Relaxed crystal structures

Hg7In (Fm-3m), relaxed in r2SCAN:
{"group": "Fm-3m", "cell": {"a": 9.492}, "sites": [["Hg", "4a", 0, 0, 0], ["Hg", "24d", 0, 0.25, 0.25], ["In", "4b", 0.5, 0.5, 0.5]]}

CuZn7 (Fm-3m), relaxed in r2SCAN:
{"group": "Fm-3m", "cell": {"a": 7.587}, "sites": [["Cu", "4a", 0, 0, 0], ["Zn", "4b", 0.5, 0.5, 0.5], ["Zn", "24d", 0, 0.25, 0.25]]}
